Relaxed surfaces of NiRhP (P4/nmm)

Miller indices refer to the conventional cell with roughly a = 3.5 Å, c = 5.8 Å. A slab's termination, or an adsorbate's site, needn't be the most stable one. Unless it was free, the lattice is the bulk crystal's, which may come from another functional.

A (212) slab (16 Ni, 16 P and 16 Rh atoms), relaxed in r2SCAN:
48
Lattice="6.798 0 0 -1.7924 7.5967 0 0 0 25.3881" pbc="T T F"
Rh 1.258 0.132 7.392
Ni 5.445 0.128 7.666
P -0.162 1.969 7.669
P 3.331 0.481 8.224
Ni 4.522 2.329 8.223
Rh -0.452 4.253 8.646
P 4.97 6.231 8.605
Rh 1.794 2.483 8.772
Ni 3.684 4.507 8.899
P 1.581 4.744 9.556
Ni 2.725 6.647 9.553
Rh 6.321 1.226 10.008
Rh -0.031 6.836 9.955
P 4.905 3.207 10.247
Ni 3.659 1.254 10.301
P 1.528 1.558 10.987
Ni 2.802 3.473 11.016
Rh 4.568 5.515 11.31
Rh 0.008 3.653 11.441
Ni 1.836 5.637 11.619
P 3.115 7.518 11.639
Ni 2.766 0.246 12.35
P -0.272 5.946 12.322
Rh 0.041 0.422 12.714
Rh 4.593 2.275 12.674
Ni 1.869 2.451 13.038
P 3.114 4.348 13.066
P -0.273 2.776 13.749
Ni 1.006 4.657 13.769
Rh 2.834 6.641 13.947
Rh 5.072 4.779 14.078
P 3.106 1.14 14.401
Ni 0.04 6.821 14.372
Ni 0.975 1.443 15.087
P 4.735 7.086 15.141
Rh 5.111 1.471 15.38
Rh 2.873 3.458 15.433
Ni 0.117 3.647 15.835
P 1.261 5.55 15.832
Ni -0.842 5.787 16.489
Rh 2.84 0.214 16.616
Rh 3.294 6.041 16.742
P 4.67 4.063 16.783
Ni 0.112 0.368 17.165
P 1.303 2.216 17.164
P 4.796 0.729 17.719
Ni 5.987 2.569 17.722
Rh 3.376 2.565 17.996

A (213) slab (18 Ni, 18 P and 18 Rh atoms), relaxed in r2SCAN:
54
Lattice="7.6418 0 0 1.5944 7.6407 0 0 0 24.687" pbc="T T F"
Ni 5.995 0.827 7.228
P 7.871 2.009 7.494
P 4.22 2.08 7.58
Rh 2.299 7.319 7.567
Ni 6.053 3.204 7.78
Rh 3.553 4.397 7.948
Ni 6.025 5.563 8.34
P 7.944 6.581 8.392
Rh 8.347 4.252 8.56
P 4.166 6.659 8.614
Rh 2.185 1.815 8.699
Ni 4.461 0.262 8.966
Rh 7.043 1.424 9.653
Ni 4.585 2.641 9.725
P 2.537 3.896 9.901
P 6.392 3.941 9.857
Rh 1.976 6.299 10.098
Ni 4.487 5.06 10.295
Ni 4.391 7.472 10.716
Rh 6.853 6.166 10.955
P 4.745 0.953 11.108
P 0.957 0.99 11.164
Ni 2.808 2.213 11.385
Rh 7.985 3.51 11.426
Ni 2.809 4.587 12.042
Rh 5.212 3.263 12.264
P 8.592 5.782 12.327
Rh 6.552 0.66 12.423
P 4.767 5.783 12.36
Ni 2.908 6.977 12.645
Rh 3.779 0.414 13.261
Ni 1.315 1.711 13.302
P 3.165 2.934 13.523
P 7.019 2.97 13.579
Rh 6.506 5.399 13.732
Ni 1.326 4.093 13.971
Ni 8.871 6.504 14.392
Rh 3.741 5.265 14.589
P 1.585 0.028 14.786
P 6.967 7.623 14.83
Ni 7.179 1.283 14.962
Rh 4.721 2.5 15.034
Ni 7.304 3.662 15.721
Rh 1.937 2.109 15.988
P 1.551 4.905 16.073
Rh 5.011 7.313 16.127
P 5.415 4.983 16.295
Ni 7.333 6.001 16.347
Rh 2.164 7.167 16.739
Ni 5.711 0.719 16.907
P 7.545 1.844 17.107
Rh 3.418 4.245 17.12
P 3.893 1.915 17.193
Ni 5.769 3.097 17.459

A (313) slab (22 Ni, 22 P and 22 Rh atoms), relaxed in r2SCAN:
66
Lattice="6.798 0 0 -1.7924 10.8918 0 0 0 25.6585" pbc="T T F"
Rh -0.574 10.707 7.465
Ni 3.609 10.707 7.693
P -0.19 1.633 7.933
P 3.297 0.089 8.299
Rh -0.507 7.314 8.348
Ni 4.495 1.926 8.523
P 4.899 9.139 8.525
Ni 3.658 7.35 8.586
Rh 1.774 2.004 9.087
Rh -0.466 3.772 9.169
P 1.545 7.509 9.245
P 4.948 5.752 9.407
Ni 3.67 3.99 9.458
Ni 2.687 9.404 9.451
Rh -0.06 9.581 9.94
Rh 6.295 0.599 10.16
P 1.566 4.157 10.153
Ni 2.772 6.027 10.39
Ni 3.645 0.609 10.454
P 4.898 2.544 10.641
Rh -0.009 6.13 10.798
Rh 4.526 8.077 11.057
P 1.516 0.811 11.171
Ni 2.794 2.716 11.434
Ni 1.827 8.103 11.366
P 3.107 9.994 11.623
Rh 0.019 2.838 11.865
Rh 4.569 4.679 11.987
P -0.289 8.318 12.083
Ni 1.855 4.793 12.333
Ni 0.975 10.215 12.364
P 3.124 6.65 12.573
Rh 5.044 10.361 12.751
Rh 4.595 1.294 12.908
P -0.282 5.004 13.085
Ni 1.867 1.439 13.295
Ni 0.987 6.861 13.325
P 3.131 3.337 13.576
Rh 5.071 6.975 13.671
Rh 2.823 8.816 13.794
P -0.265 1.66 14.035
Ni 0.048 8.938 14.224
Ni 1.015 3.552 14.292
P 1.326 10.844 14.488
Rh 5.114 3.578 14.601
Rh 2.851 5.525 14.861
P 4.742 9.11 15.018
Ni 0.989 0.153 15.204
Ni 0.07 5.627 15.269
Rh 5.137 0.164 15.499
P 1.276 7.497 15.505
Rh 2.902 2.073 15.718
Ni 0.155 2.25 16.208
Ni -0.828 7.664 16.2
P 4.692 5.903 16.252
P 1.296 4.145 16.413
Rh 3.308 7.882 16.489
Rh 1.068 9.65 16.571
P 4.741 2.516 17.134
Ni 5.981 4.305 17.073
Ni 5.145 9.728 17.136
Rh 3.349 4.34 17.31
P 1.337 0.673 17.36
P 3.032 10.022 17.726
Ni 6.031 0.948 17.965
Rh 3.416 0.947 18.193

A (103) slab (14 Ni, 14 P and 14 Rh atoms), relaxed in r2SCAN:
42
Lattice="3.4906 0 0 0 11.987 0 0 0 26.1998" pbc="T T F"
P 0.873 1.306 7.266
Ni 0.873 3.519 7.74
Rh 2.618 11.363 7.663
Ni 2.618 2.038 8.454
P 2.618 4.452 8.632
Rh 0.873 6.029 8.686
P 0.873 10.22 8.771
Rh 2.618 8.638 9.042
Ni 0.873 0.515 9.336
Ni 2.618 11.038 10.229
Rh 0.873 2.979 10.39
P 0.873 7.269 10.502
P 2.618 1.268 10.59
Rh 2.618 5.262 10.828
Ni 0.873 9.47 10.931
Ni 2.618 7.91 11.752
Rh 0.873 0.087 12.028
P 2.618 10.147 12.228
P 0.873 4.225 12.253
Rh 2.618 2.335 12.6
Ni 0.873 6.439 12.643
Ni 2.618 4.916 13.557
Rh 0.873 9.02 13.6
P 2.618 7.13 13.947
P 0.873 1.208 13.972
Rh 2.618 11.268 14.172
Ni 0.873 3.445 14.448
Ni 2.618 1.885 15.269
Rh 0.873 6.093 15.372
P 0.873 10.087 15.61
P 2.618 4.086 15.698
Rh 2.618 8.376 15.81
Ni 0.873 0.317 15.971
Ni 2.618 10.84 16.864
Rh 0.873 2.717 17.158
P 2.618 1.135 17.429
Rh 2.618 5.326 17.514
P 0.873 6.903 17.568
Ni 0.873 9.317 17.746
Ni 2.618 7.836 18.46
Rh 0.873 11.979 18.537
P 2.618 10.049 18.934

A (223) slab (20 Ni, 20 P and 20 Rh atoms), relaxed in r2SCAN:
60
Lattice="4.9365 0 0 2.4682 13.8182 0 0 0 24.2577" pbc="T T F"
P 2.493 12.981 7.315
Ni 3.707 11.129 7.424
Ni 6.169 11.199 7.457
Rh 5.021 8.723 7.623
P 2.426 9.358 7.7
Rh 4.912 13.564 7.671
P 2.465 5.374 8.264
Rh 4.925 1.094 8.491
Ni 1.231 3.58 8.467
Ni 3.71 3.593 8.468
P 2.476 1.775 8.649
Rh 4.954 5.939 8.67
Rh 2.489 7.464 9.124
P 4.916 11.768 9.199
Ni 3.704 9.883 9.569
Ni 6.181 9.927 9.602
P 4.939 7.943 9.735
Rh 2.523 12.315 9.678
P 4.942 4.158 10.255
Ni 1.248 2.268 10.546
Ni 3.693 2.287 10.553
Rh 4.98 13.612 10.553
Rh 2.46 4.812 10.661
P 4.928 0.419 10.84
P 2.481 10.39 11.369
Rh 4.929 6.038 11.543
Ni 6.168 8.462 11.549
Ni 3.709 8.476 11.568
Rh 4.931 10.967 11.737
P 2.473 6.646 11.913
P 2.464 2.838 12.344
Rh 2.474 12.336 12.521
Ni 1.227 1.009 12.69
Ni 3.705 1.023 12.709
Rh 4.944 3.446 12.715
P 4.924 12.913 12.889
P 4.945 9.066 13.418
Rh 2.476 4.673 13.596
Ni 3.689 7.217 13.711
Ni 6.18 7.198 13.705
Rh 2.424 9.691 13.705
P 4.931 5.327 14.003
P 4.934 1.542 14.523
Rh 4.881 10.988 14.58
Ni 3.7 13.42 14.688
Ni 6.16 13.376 14.655
Rh 2.448 2.021 15.134
P 2.488 11.535 15.059
Rh 4.919 3.546 15.588
P 2.461 7.71 15.608
Ni 1.226 5.892 15.789
Ni 3.705 5.905 15.791
Rh 4.947 8.39 15.766
P 2.471 4.111 15.994
P 2.511 0.127 16.558
Rh 4.852 0.762 16.635
Rh 2.492 9.739 16.587
Ni 6.173 12.104 16.801
Ni 3.697 12.174 16.834
P 4.911 10.322 16.943
